Relaxed structures from a DFT study of a Ge dangling bond (backed by two Si and one Ge) near the interface of SiO2 on relaxed Si0.5Ge0.5(001)

They can include metastable forms and reference structures, such as a clean host or a free molecule. Learned potentials proposed many of the starting structures, and made any amorphous part.

A reaction's end (Ge47H5O72Si89, net moment 1 μB), relaxed in r2SCAN:
213
Lattice="11.1006 0 0 0 11.1006 0 0.0499 0.6202 30.3851" pbc="T T T"
O 10.482 5.513 0.142
O 10.961 0.374 0.327
O 5.375 9.193 0.416
O 3.54 10.973 0.444
Ge 6.651 1.166 0.529
Ge 1.702 7.331 0.495
Si 4.707 4.79 0.707
Si 6.625 6.309 0.742
Si 0.968 1.485 0.804
Si 9.937 10.287 0.816
Si 9.534 4.445 0.913
Si 5.86 8.31 1.715
Si 2.718 0.335 1.822
Ge 5.637 2.939 1.92
Si 2.864 5.746 1.887
Ge 0.116 8.577 1.93
Si 8.24 0.17 2.055
Ge 10.98 3.037 2.122
Si 8.207 5.657 2.322
Ge 4.244 7.19 3.236
Ge 4.134 1.598 3.292
Si 1.464 4.389 3.312
Si 6.986 9.748 3.305
Si 1.542 9.908 3.302
Ge 9.741 7.186 3.352
Ge 9.603 1.574 3.471
Si 6.946 4.176 3.55
Ge 5.539 11.189 4.645
Ge 0.047 0.13 4.703
Si 2.795 3 4.711
Ge 0.042 5.727 4.72
Ge 5.521 5.685 4.741
Si 2.866 8.542 4.699
Si 8.379 8.531 4.769
Si 8.332 2.928 4.929
Ge 1.44 1.573 6.097
Si 4.123 4.343 6.144
Ge 1.47 7.136 6.095
Ge 7.002 7.086 6.109
Si 4.168 9.889 6.118
Si 9.736 9.891 6.137
Ge 6.937 1.467 6.157
Si 9.741 4.359 6.155
Ge 0.045 2.982 7.514
Ge 5.553 2.958 7.51
Si 2.773 5.704 7.515
Si 8.354 5.695 7.521
Ge 0.048 8.53 7.517
Ge 5.591 8.531 7.491
Si 2.799 11.249 7.493
Si 8.354 11.217 7.528
Ge 4.142 1.554 8.909
Ge 9.716 1.557 8.887
Si 1.432 4.342 8.909
Si 6.993 4.318 8.894
Ge 4.161 7.116 8.875
Ge 9.708 7.112 8.903
Si 1.454 9.895 8.908
Si 6.99 9.875 8.906
Si 2.795 2.985 10.28
Si 8.366 2.963 10.277
Ge 5.566 5.692 10.264
Ge 11.106 5.676 10.293
Si 2.814 8.518 10.285
Si 8.33 8.521 10.279
Ge 0.039 11.259 10.295
Ge 5.588 11.251 10.294
Si 9.69 9.889 11.631
Ge 1.457 1.595 11.7
Ge 7.011 1.583 11.693
Si 4.147 4.345 11.656
Si 9.704 4.308 11.688
Ge 1.442 7.081 11.664
Ge 6.968 7.108 11.672
Si 4.18 9.879 11.668
Ge 5.594 3.053 13.045
Si 8.32 5.673 13.032
Ge 11.078 8.502 12.977
Si 2.85 11.264 13.037
Ge 0.039 3.004 13.117
Si 2.777 5.647 13.078
Ge 5.549 8.508 13.09
Si 8.378 11.243 13.06
Si 1.393 9.887 14.277
Ge 4.262 1.588 14.425
Ge 9.713 7.029 14.394
Si 7.039 9.846 14.422
Ge 9.72 1.572 14.478
Si 6.931 4.446 14.497
Ge 4.081 7.084 14.468
Si 1.461 4.319 14.569
Si 2.631 8.518 15.725
Si 8.315 3.032 15.781
Si 8.391 8.46 15.785
Ge 0.089 11.215 15.795
Ge 5.726 11.252 15.81
Si 2.829 2.865 15.907
Ge 0.068 5.775 15.941
Ge 5.524 5.835 15.966
Ge 3.767 10.248 16.855
Si 2.029 0.835 16.989
Si 10.192 9.406 16.977
Si 0.846 7.763 17.102
Si 7.15 1.568 17.157
Ge 9.728 4.288 17.238
Si 4.229 4.258 17.252
Si 6.926 7.345 17.284
O 8.371 0.919 18.077
O 7.545 6.283 18.344
O 6.33 8.521 18.285
H 3.948 9.861 18.314
Si 5.513 2.633 18.415
H 10.802 2.567 18.416
O 3.285 5.082 18.365
O 9.782 9.832 18.522
O 1.887 0.701 18.657
O 1.074 7.624 18.747
O 4.381 1.516 18.83
H 11.046 2.056 18.908
Si 8.758 5.503 19.067
Si 8.889 10.992 19.213
O 0.871 5.145 19.509
Si 2.946 1.521 19.572
O 2.298 2.983 19.616
Si 2.369 4.567 19.605
O 9.839 6.603 19.594
O 6.178 3.114 19.814
Si 0.339 6.648 19.812
Si 6.505 9.113 19.787
O 7.553 10.336 19.857
O 9.806 0.645 20.333
O 5.063 9.634 20.343
O 8.114 4.773 20.374
O 7.019 7.976 20.843
Si 6.672 4.217 20.867
O 5.543 5.375 20.916
O 2.954 5.002 21.039
O 3.192 1.012 21.07
O 3.867 7.417 21.089
O 0.682 7.08 21.325
Si 4.168 5.902 21.567
Si 4.281 8.903 21.57
Si 10.4 11.38 21.801
O 2.977 9.717 22.043
O 9.977 9.841 22.009
O 0.904 11.456 22.033
Si 2.497 11.259 22.243
O 6.823 3.476 22.284
Si 6.811 7.966 22.455
O 5.387 8.707 22.764
O 9.698 1.218 22.901
Si 0.515 6.834 22.908
O 6.841 6.458 23.02
O 4.175 5.796 23.18
O 7.978 8.729 23.224
O 11.009 5.38 23.265
Si 9.534 9.063 23.34
O 10.54 7.844 23.533
O 3.034 0.633 23.692
O 1.924 7.038 23.661
Si 6.48 3.058 23.802
O 5.077 2.279 23.916
O 9.738 3.426 24.237
Si 9.191 1.935 24.253
O 7.582 1.991 24.301
Si 3.187 6.321 24.356
Si 10.077 4.952 24.518
Si 7.131 5.918 24.525
O 9.622 9.954 24.647
Si 3.99 1.415 24.742
O 6.498 4.431 24.681
O 8.731 5.831 24.678
O 2.748 5.053 25.239
O 3.932 7.4 25.293
O 3.067 2.467 25.538
O 9.712 1.214 25.603
O 6.515 6.985 25.587
O 4.684 11.531 25.841
O 10.885 5.097 25.903
Si 10.129 10.784 25.89
O 0.638 10.658 26.033
Si 3.147 3.892 26.275
Si 5.176 7.574 26.315
O 5.24 9.131 26.764
O 4.594 4.156 26.942
Si 4.49 10.531 27.117
O 9.453 10.18 27.232
O 2.897 10.303 27.316
Si 1.423 10.915 27.43
O 2.135 3.874 27.507
Si 10.612 5.047 27.487
O 4.955 6.678 27.645
O 1.353 1.39 27.724
O 9.109 5.562 27.82
O 10.794 3.529 28.068
Si 5.153 5.132 28.099
O 0.578 6.059 28.183
Si 1.167 2.874 28.299
O 6.705 4.705 28.253
O 5.017 11.143 28.541
Si 10.145 9.677 28.602
O 0.607 10.15 28.601
O 10.193 8.085 28.799
Si 7.975 5.397 28.959
Si 0.181 7.036 29.416
O 4.409 4.97 29.529
O 7.444 6.795 29.634
H 7.426 2.3 29.679
O 9.318 10.33 29.821
O 1.575 2.865 29.855
O 8.586 4.443 30.138
Si 5.056 11.268 30.18
H 2.78 8.952 30.359

A reaction's end (Ge47H5O72Si89, net moment 1 μB), relaxed in r2SCAN:
213
Lattice="11.1006 0 0 0 11.1006 0 0.0499 0.6202 30.3851" pbc="T T T"
O 10.45 5.536 0.126
O 10.958 0.371 0.327
O 5.373 9.191 0.413
O 3.535 10.968 0.448
Ge 6.645 1.164 0.528
Ge 1.688 7.329 0.486
Si 4.699 4.787 0.706
Si 6.619 6.306 0.739
Si 0.966 1.481 0.803
Si 9.932 10.284 0.812
Si 9.526 4.451 0.907
Si 5.856 8.307 1.713
Si 2.714 0.331 1.825
Ge 5.632 2.937 1.921
Si 2.856 5.746 1.882
Ge 0.11 8.575 1.929
Si 8.236 0.169 2.053
Ge 10.978 3.042 2.112
Si 8.2 5.655 2.323
Ge 4.238 7.188 3.232
Ge 4.13 1.595 3.294
Si 1.46 4.388 3.31
Si 6.983 9.746 3.304
Si 1.537 9.904 3.303
Ge 9.736 7.182 3.352
Ge 9.601 1.577 3.464
Si 6.941 4.173 3.551
Ge 5.537 11.185 4.647
Ge 0.043 0.13 4.7
Si 2.791 2.998 4.711
Ge 0.038 5.723 4.721
Ge 5.516 5.683 4.739
Si 2.863 8.539 4.7
Si 8.375 8.529 4.769
Si 8.33 2.926 4.928
Ge 1.437 1.569 6.097
Si 4.119 4.34 6.144
Ge 1.467 7.132 6.096
Ge 6.998 7.083 6.109
Si 4.166 9.885 6.12
Si 9.733 9.889 6.135
Ge 6.936 1.463 6.158
Si 9.74 4.354 6.159
Ge 0.045 2.975 7.52
Ge 5.551 2.955 7.509
Si 2.771 5.7 7.517
Si 8.351 5.692 7.522
Ge 0.045 8.527 7.515
Ge 5.589 8.526 7.494
Si 2.796 11.246 7.495
Si 8.353 11.213 7.529
Ge 9.716 1.548 8.893
Ge 4.14 1.551 8.91
Si 1.434 4.337 8.914
Si 6.991 4.314 8.895
Ge 4.159 7.11 8.879
Ge 9.706 7.108 8.903
Si 1.451 9.891 8.909
Si 6.99 9.871 8.908
Si 2.799 2.982 10.289
Si 8.364 2.959 10.277
Ge 5.564 5.686 10.268
Ge 11.104 5.672 10.293
Si 2.81 8.512 10.286
Si 8.33 8.516 10.283
Ge 0.036 11.248 10.304
Ge 5.587 11.249 10.293
Si 9.69 9.873 11.646
Ge 1.454 1.591 11.702
Ge 7.012 1.578 11.694
Si 4.156 4.337 11.67
Si 9.702 4.304 11.689
Ge 1.442 7.073 11.667
Ge 6.968 7.103 11.674
Si 4.177 9.876 11.664
Si 8.319 5.668 13.034
Ge 11.076 8.478 12.995
Si 2.85 11.26 13.035
Ge 0.036 3.001 13.12
Ge 5.606 3.045 13.063
Si 2.777 5.643 13.084
Ge 5.544 8.504 13.086
Si 8.373 11.238 13.062
Si 1.395 9.881 14.274
Ge 4.261 1.579 14.429
Ge 9.712 6.999 14.416
Si 7.029 9.843 14.42
Ge 9.708 1.573 14.479
Si 6.945 4.445 14.515
Ge 4.079 7.085 14.47
Si 1.458 4.317 14.573
Si 2.628 8.517 15.729
Si 8.325 3.032 15.81
Si 8.387 8.459 15.772
Ge 0.084 11.212 15.778
Ge 5.715 11.239 15.818
Si 2.829 2.863 15.904
Ge 0.056 5.739 15.974
Ge 5.52 5.834 15.963
Ge 3.75 10.249 16.87
Si 2.01 0.842 16.981
Si 10.191 9.404 16.958
Si 0.838 7.758 17.096
Si 7.136 1.559 17.16
Ge 9.82 4.155 17.337
Si 4.229 4.259 17.251
Si 6.955 7.314 17.271
H 10.81 3.085 17.818
O 8.368 0.915 18.069
O 7.636 6.197 18.232
O 6.373 8.456 18.314
H 3.937 9.866 18.33
Si 5.498 2.629 18.42
O 3.289 5.08 18.37
O 9.792 9.829 18.506
O 1.828 0.736 18.643
O 1.057 7.669 18.747
O 4.33 1.547 18.832
Si 8.801 5.461 19.072
Si 8.905 10.991 19.199
O 0.88 5.199 19.51
Si 2.888 1.548 19.564
O 2.227 3.005 19.61
Si 2.361 4.585 19.608
O 9.834 6.608 19.6
O 6.174 3.106 19.817
Si 0.333 6.693 19.818
Si 6.541 9.089 19.797
O 7.578 10.323 19.851
O 9.837 0.662 20.296
O 5.096 9.614 20.339
O 8.103 4.783 20.378
Si 6.666 4.213 20.869
O 5.54 5.374 20.913
O 7.056 7.963 20.864
O 2.956 4.997 21.044
O 3.147 1.033 21.058
H 10.648 3.35 21.124
O 3.87 7.415 21.097
O 0.672 7.133 21.329
Si 4.169 5.898 21.572
Si 4.301 8.9 21.568
Si 10.395 11.393 21.779
O 3.005 9.728 22.032
O 9.909 9.87 21.993
O 0.895 11.41 22.047
Si 2.494 11.258 22.238
O 6.819 3.477 22.287
Si 6.823 7.95 22.471
O 5.402 8.701 22.765
O 9.71 1.253 22.871
Si 0.524 6.887 22.916
O 6.831 6.44 23.031
O 4.179 5.788 23.186
O 11.001 5.441 23.272
O 7.988 8.688 23.265
Si 9.527 9.097 23.348
O 1.945 7.059 23.65
O 10.589 7.927 23.559
O 3.037 0.642 23.682
Si 6.491 3.055 23.808
O 5.084 2.283 23.925
Si 9.203 1.962 24.226
O 9.706 3.47 24.18
O 7.593 1.98 24.293
Si 3.191 6.324 24.356
Si 10.071 4.98 24.514
Si 7.136 5.918 24.539
O 9.59 10.023 24.633
Si 3.989 1.42 24.74
O 6.527 4.421 24.697
O 8.738 5.872 24.695
O 2.731 5.062 25.236
O 3.935 7.399 25.299
O 3.063 2.475 25.531
O 9.76 1.27 25.581
O 6.511 6.98 25.601
O 4.677 11.534 25.841
O 10.878 5.07 25.903
Si 10.135 10.83 25.879
O 0.64 10.663 26.02
Si 3.138 3.899 26.27
Si 5.174 7.576 26.324
O 5.242 9.135 26.765
O 4.586 4.171 26.933
Si 4.487 10.533 27.116
O 9.454 10.233 27.224
O 2.895 10.296 27.309
Si 1.425 10.916 27.419
O 2.13 3.877 27.506
Si 10.605 5.036 27.487
O 1.36 1.392 27.712
O 4.949 6.686 27.658
O 9.1 5.55 27.816
O 10.793 3.523 28.078
Si 5.145 5.135 28.1
O 0.566 6.056 28.177
Si 1.169 2.871 28.298
O 6.695 4.703 28.253
O 5.009 11.146 28.541
Si 10.141 9.694 28.585
O 0.605 10.159 28.593
O 10.188 8.099 28.759
Si 7.968 5.392 28.957
Si 0.163 7.047 29.398
O 4.4 4.965 29.529
O 7.44 6.791 29.633
H 7.418 2.298 29.677
O 9.317 10.329 29.816
O 1.583 2.854 29.852
O 8.578 4.439 30.137
Si 5.051 11.266 30.181
H 2.769 8.949 30.353

A reaction's end (Ge47H5O72Si89, net moment 1 μB), relaxed in r2SCAN:
213
Lattice="11.1006 0 0 0 11.1006 0 0.0499 0.6202 30.3851" pbc="T T T"
O 10.46 5.53 0.106
O 10.959 0.374 0.3
O 5.374 9.193 0.389
O 3.538 10.972 0.419
Ge 6.649 1.166 0.501
Ge 1.694 7.331 0.461
Si 4.702 4.787 0.679
Si 6.62 6.307 0.711
Si 0.968 1.484 0.775
Si 9.936 10.287 0.789
Si 9.527 4.45 0.882
Si 5.858 8.309 1.687
Si 2.716 0.334 1.796
Ge 5.636 2.938 1.894
Si 2.859 5.747 1.855
Ge 0.115 8.577 1.903
Si 8.239 0.171 2.026
Ge 10.979 3.042 2.086
Si 8.202 5.658 2.294
Ge 4.24 7.19 3.205
Ge 4.132 1.598 3.265
Si 1.462 4.39 3.282
Ge 9.738 7.185 3.323
Si 6.985 9.749 3.276
Si 1.541 9.907 3.275
Ge 9.604 1.578 3.437
Si 6.943 4.177 3.523
Ge 5.538 11.189 4.618
Ge 0.045 0.132 4.671
Si 2.793 3.002 4.682
Ge 0.041 5.727 4.691
Ge 5.518 5.686 4.711
Si 2.866 8.541 4.671
Si 8.378 8.533 4.74
Si 8.333 2.929 4.899
Ge 6.939 1.468 6.128
Ge 1.439 1.573 6.067
Si 4.121 4.344 6.115
Si 9.743 4.357 6.128
Ge 1.469 7.136 6.066
Ge 7 7.086 6.079
Si 4.168 9.889 6.09
Si 9.736 9.893 6.106
Ge 0.047 2.979 7.489
Ge 5.555 2.961 7.479
Si 2.773 5.705 7.487
Si 8.353 5.695 7.489
Ge 0.048 8.532 7.485
Ge 5.591 8.53 7.463
Si 2.798 11.25 7.463
Si 8.355 11.218 7.498
Ge 4.159 7.116 8.849
Ge 4.144 1.554 8.875
Ge 9.716 1.555 8.862
Si 1.437 4.34 8.882
Si 6.993 4.324 8.866
Ge 9.707 7.111 8.868
Si 1.453 9.896 8.879
Si 6.991 9.876 8.875
Si 8.363 2.966 10.245
Ge 5.568 5.699 10.24
Si 8.331 8.518 10.245
Si 2.808 2.987 10.252
Ge 11.106 5.677 10.258
Si 2.812 8.519 10.257
Ge 0.038 11.256 10.27
Ge 5.586 11.25 10.261
Si 4.163 4.344 11.636
Ge 1.444 7.077 11.632
Si 4.179 9.88 11.64
Si 9.692 9.872 11.603
Ge 1.467 1.595 11.662
Ge 7.006 1.584 11.658
Si 9.7 4.314 11.652
Ge 6.965 7.124 11.651
Ge 5.603 3.046 13.035
Si 2.787 5.653 13.046
Si 8.317 5.681 12.997
Ge 11.078 8.484 12.956
Si 8.367 11.233 13.009
Si 2.853 11.264 13.007
Ge 0.052 3.014 13.065
Ge 5.543 8.525 13.084
Si 1.402 9.874 14.242
Ge 4.255 1.585 14.409
Ge 9.729 1.557 14.385
Ge 9.705 7.02 14.377
Si 7.03 9.884 14.418
Si 1.463 4.333 14.527
Si 6.946 4.452 14.475
Ge 4.079 7.084 14.458
Si 8.393 3.046 15.695
Si 2.629 8.522 15.717
Si 8.375 8.471 15.745
Ge 0.071 11.208 15.719
Ge 5.715 11.299 15.844
Si 2.802 2.862 15.868
Ge 0.071 5.77 15.913
Ge 5.521 5.819 15.951
Si 1.971 0.843 16.944
Si 10.179 9.418 16.923
Ge 3.736 10.272 16.856
Si 0.819 7.77 17.073
Si 7.224 1.762 17.241
Si 4.219 4.224 17.219
Ge 9.864 4.167 17.244
Si 6.951 7.317 17.248
H 10.866 3.104 17.718
H 7.296 3.232 17.936
O 8.406 0.987 18.091
O 7.654 6.202 18.186
O 6.373 8.448 18.304
H 3.901 9.872 18.317
O 3.287 5.025 18.358
Si 5.403 2.577 18.454
O 9.788 9.861 18.467
O 1.724 0.735 18.6
O 0.98 7.647 18.727
O 4.213 1.491 18.764
Si 8.777 5.383 19.003
Si 8.915 11.016 19.187
Si 2.796 1.51 19.541
O 0.876 5.176 19.491
O 2.175 2.979 19.629
Si 2.35 4.556 19.599
O 9.792 6.501 19.633
Si 0.292 6.651 19.804
Si 6.549 9.097 19.781
O 7.574 10.343 19.807
O 5.913 2.993 19.945
O 8.024 4.612 20.226
O 9.851 0.656 20.299
O 5.101 9.613 20.329
Si 6.602 4.14 20.843
O 5.552 5.371 20.895
O 7.078 7.985 20.855
O 3.081 0.976 21.02
O 2.961 4.98 21.023
O 3.875 7.402 21.052
O 0.65 7.115 21.305
Si 4.172 5.89 21.542
Si 4.3 8.883 21.545
Si 10.376 11.367 21.787
O 2.999 9.693 22.025
O 9.859 9.852 21.978
O 0.87 11.352 22.084
Si 2.474 11.216 22.233
O 6.843 3.476 22.285
Si 6.822 7.939 22.459
O 5.393 8.675 22.747
O 9.694 1.245 22.865
Si 0.509 6.871 22.891
O 6.838 6.424 23.003
O 10.985 5.425 23.246
O 4.178 5.794 23.157
O 7.967 8.674 23.288
Si 9.508 9.079 23.341
O 10.575 7.911 23.538
O 1.932 7.042 23.623
O 3.042 0.623 23.658
Si 6.49 3.047 23.797
O 5.082 2.272 23.897
Si 9.197 1.952 24.224
O 9.708 3.457 24.179
O 7.587 1.975 24.298
Si 3.186 6.319 24.327
Si 10.065 4.971 24.497
Si 7.128 5.908 24.517
O 9.6 10.014 24.617
Si 3.989 1.408 24.715
O 6.512 4.415 24.684
O 8.729 5.857 24.683
O 2.74 5.05 25.206
O 3.921 7.398 25.272
O 3.062 2.463 25.504
O 9.758 1.258 25.575
O 6.5 6.974 25.571
O 4.678 11.526 25.817
O 10.883 5.077 25.88
Si 10.138 10.819 25.865
O 0.644 10.654 26.006
Si 3.14 3.889 26.241
Si 5.164 7.569 26.296
O 5.237 9.126 26.744
O 4.586 4.154 26.912
Si 4.489 10.528 27.094
O 9.455 10.219 27.206
O 2.897 10.295 27.296
Si 1.426 10.912 27.405
O 2.127 3.872 27.474
Si 10.608 5.038 27.463
O 4.938 6.675 27.628
O 1.356 1.388 27.693
O 9.104 5.554 27.792
O 10.792 3.524 28.052
Si 5.144 5.127 28.072
O 6.697 4.705 28.224
O 0.571 6.055 28.155
Si 1.168 2.87 28.272
O 5.017 11.144 28.515
Si 10.143 9.688 28.57
O 0.606 10.154 28.578
O 10.19 8.093 28.746
Si 7.969 5.394 28.93
Si 0.169 7.043 29.378
O 4.403 4.958 29.504
H 7.421 2.3 29.649
O 7.44 6.794 29.604
O 1.584 2.859 29.826
O 9.316 10.327 29.797
O 8.578 4.442 30.111
Si 5.055 11.268 30.155
H 2.774 8.95 30.327

A reaction's end (Ge47H5O72Si89, net moment 1 μB), relaxed in r2SCAN:
213
Lattice="11.1006 0 0 0 11.1006 0 0.0499 0.6202 30.3851" pbc="T T T"
O 10.46 5.515 0.098
O 10.96 0.367 0.297
O 5.372 9.185 0.385
O 3.535 10.962 0.419
Ge 6.646 1.158 0.5
Ge 1.69 7.321 0.458
Si 4.699 4.782 0.679
Si 6.619 6.3 0.713
Si 0.967 1.477 0.778
Si 9.933 10.28 0.782
Si 9.526 4.441 0.88
Si 5.856 8.302 1.685
Si 2.715 0.324 1.798
Ge 5.633 2.93 1.892
Si 2.856 5.739 1.855
Ge 0.111 8.569 1.898
Si 8.237 0.163 2.024
Ge 10.976 3.033 2.089
Si 8.202 5.649 2.294
Ge 4.238 7.182 3.205
Ge 4.132 1.589 3.266
Si 1.46 4.381 3.283
Ge 9.737 7.177 3.323
Si 6.984 9.74 3.275
Si 1.538 9.897 3.274
Ge 9.6 1.568 3.439
Si 6.942 4.168 3.522
Ge 5.538 11.179 4.618
Ge 0.043 0.122 4.672
Si 2.792 2.992 4.683
Ge 0.039 5.718 4.692
Ge 5.517 5.677 4.711
Si 2.863 8.532 4.672
Si 8.376 8.523 4.74
Si 8.329 2.919 4.901
Ge 6.936 1.457 6.13
Ge 1.438 1.563 6.069
Si 4.12 4.333 6.116
Si 9.741 4.348 6.129
Ge 1.468 7.126 6.068
Ge 6.999 7.076 6.08
Si 4.167 9.879 6.091
Si 9.734 9.882 6.107
Ge 5.552 2.949 7.482
Ge 0.046 2.969 7.489
Si 2.773 5.694 7.488
Si 8.352 5.685 7.493
Ge 0.046 8.521 7.488
Ge 5.59 8.521 7.464
Si 2.797 11.24 7.466
Si 8.354 11.206 7.501
Ge 4.16 7.104 8.85
Ge 4.14 1.544 8.881
Ge 9.716 1.543 8.864
Si 1.435 4.331 8.884
Si 6.992 4.308 8.867
Ge 9.707 7.101 8.875
Si 1.452 9.885 8.881
Si 6.99 9.865 8.879
Si 8.366 2.952 10.248
Ge 5.566 5.681 10.239
Si 2.798 2.975 10.258
Ge 11.106 5.666 10.264
Si 2.812 8.507 10.257
Si 8.331 8.51 10.253
Ge 0.038 11.244 10.274
Ge 5.587 11.242 10.264
Si 4.154 4.333 11.638
Ge 1.443 7.068 11.637
Ge 6.969 7.098 11.646
Si 4.179 9.87 11.637
Si 9.69 9.869 11.614
Ge 1.456 1.586 11.675
Ge 7.012 1.571 11.664
Si 9.705 4.297 11.658
Ge 5.605 3.039 13.029
Si 8.324 5.66 13.004
Ge 11.079 8.477 12.961
Si 8.373 11.231 13.032
Si 2.852 11.255 13.007
Ge 0.037 2.996 13.093
Si 2.779 5.638 13.054
Ge 5.546 8.498 13.059
Si 1.396 9.876 14.246
Ge 4.263 1.575 14.4
Ge 9.711 1.563 14.447
Ge 9.714 6.998 14.384
Ge 4.082 7.077 14.443
Si 7.031 9.836 14.395
Si 1.46 4.313 14.544
Si 6.949 4.436 14.479
Si 8.388 8.449 15.749
Si 2.631 8.511 15.701
Si 8.33 3.02 15.778
Ge 0.083 11.206 15.751
Ge 5.717 11.237 15.79
Si 2.83 2.86 15.874
Ge 0.064 5.738 15.95
Ge 5.531 5.825 15.932
Ge 3.75 10.248 16.838
Si 10.189 9.398 16.932
Si 2.009 0.84 16.95
Si 7.14 1.555 17.135
Si 0.841 7.76 17.07
Si 4.239 4.252 17.216
Ge 9.803 4.179 17.288
Si 6.946 7.318 17.252
O 8.372 0.907 18.04
O 3.31 5.094 18.329
O 7.596 6.224 18.26
O 6.356 8.475 18.275
H 3.932 9.864 18.299
Si 5.499 2.62 18.395
O 9.786 9.82 18.48
O 1.829 0.732 18.613
O 1.054 7.676 18.723
O 4.34 1.529 18.809
Si 8.784 5.471 19.052
Si 8.901 10.983 19.173
O 0.892 5.199 19.447
Si 2.891 1.546 19.53
O 2.247 3.01 19.542
Si 2.373 4.591 19.556
O 9.837 6.599 19.578
O 6.165 3.108 19.793
Si 0.338 6.683 19.784
Si 6.527 9.095 19.765
O 7.569 10.324 19.824
O 9.831 0.652 20.272
O 5.082 9.621 20.309
O 8.104 4.772 20.357
Si 6.663 4.213 20.845
O 7.038 7.968 20.833
H 10.906 3.137 20.867
O 5.541 5.378 20.89
O 3.126 1.046 21.033
O 2.957 4.994 21
O 3.862 7.417 21.063
O 0.683 7.099 21.3
Si 4.163 5.9 21.538
Si 4.286 8.904 21.535
H 10.833 3.38 21.564
Si 10.382 11.379 21.757
O 2.988 9.733 21.993
O 9.924 9.844 21.956
O 0.879 11.419 22.035
Si 2.479 11.263 22.211
O 6.813 3.475 22.264
Si 6.809 7.96 22.441
O 5.385 8.706 22.735
O 9.661 1.206 22.855
Si 0.517 6.859 22.886
O 6.828 6.452 23.004
O 11.01 5.408 23.249
O 4.163 5.788 23.151
O 7.971 8.713 23.229
Si 9.522 9.079 23.309
O 10.551 7.878 23.508
O 1.929 7.056 23.635
O 3.029 0.636 23.656
Si 6.474 3.059 23.783
O 5.07 2.281 23.895
O 9.725 3.435 24.146
Si 9.184 1.94 24.206
O 7.576 1.993 24.287
Si 3.184 6.322 24.329
Si 10.07 4.95 24.485
Si 7.129 5.917 24.508
O 9.618 9.987 24.603
Si 3.979 1.416 24.713
O 6.497 4.429 24.665
O 8.73 5.835 24.657
O 2.731 5.058 25.211
O 3.938 7.395 25.266
O 3.054 2.47 25.506
O 9.734 1.241 25.559
O 6.518 6.982 25.574
O 4.67 11.53 25.813
O 10.87 5.05 25.877
Si 10.134 10.806 25.851
O 0.641 10.665 25.999
Si 3.134 3.894 26.244
Si 5.175 7.572 26.294
O 5.24 9.13 26.737
O 4.581 4.16 26.909
Si 4.485 10.529 27.089
O 9.454 10.203 27.193
O 2.894 10.291 27.288
Si 1.423 10.912 27.399
O 2.125 3.873 27.48
Si 10.601 5.027 27.462
O 4.948 6.678 27.625
O 1.36 1.385 27.699
O 9.097 5.543 27.79
O 10.791 3.517 28.06
Si 5.143 5.129 28.072
O 0.563 6.053 28.143
O 6.692 4.696 28.226
Si 1.169 2.867 28.278
O 5.01 11.142 28.512
Si 10.139 9.681 28.561
O 0.603 10.147 28.567
O 10.184 8.087 28.748
Si 7.965 5.385 28.931
Si 0.165 7.034 29.373
O 4.398 4.963 29.501
H 7.418 2.291 29.648
O 7.438 6.785 29.605
O 1.585 2.855 29.832
O 9.315 10.328 29.786
O 8.574 4.432 30.111
Si 5.051 11.261 30.153
H 2.77 8.94 30.323
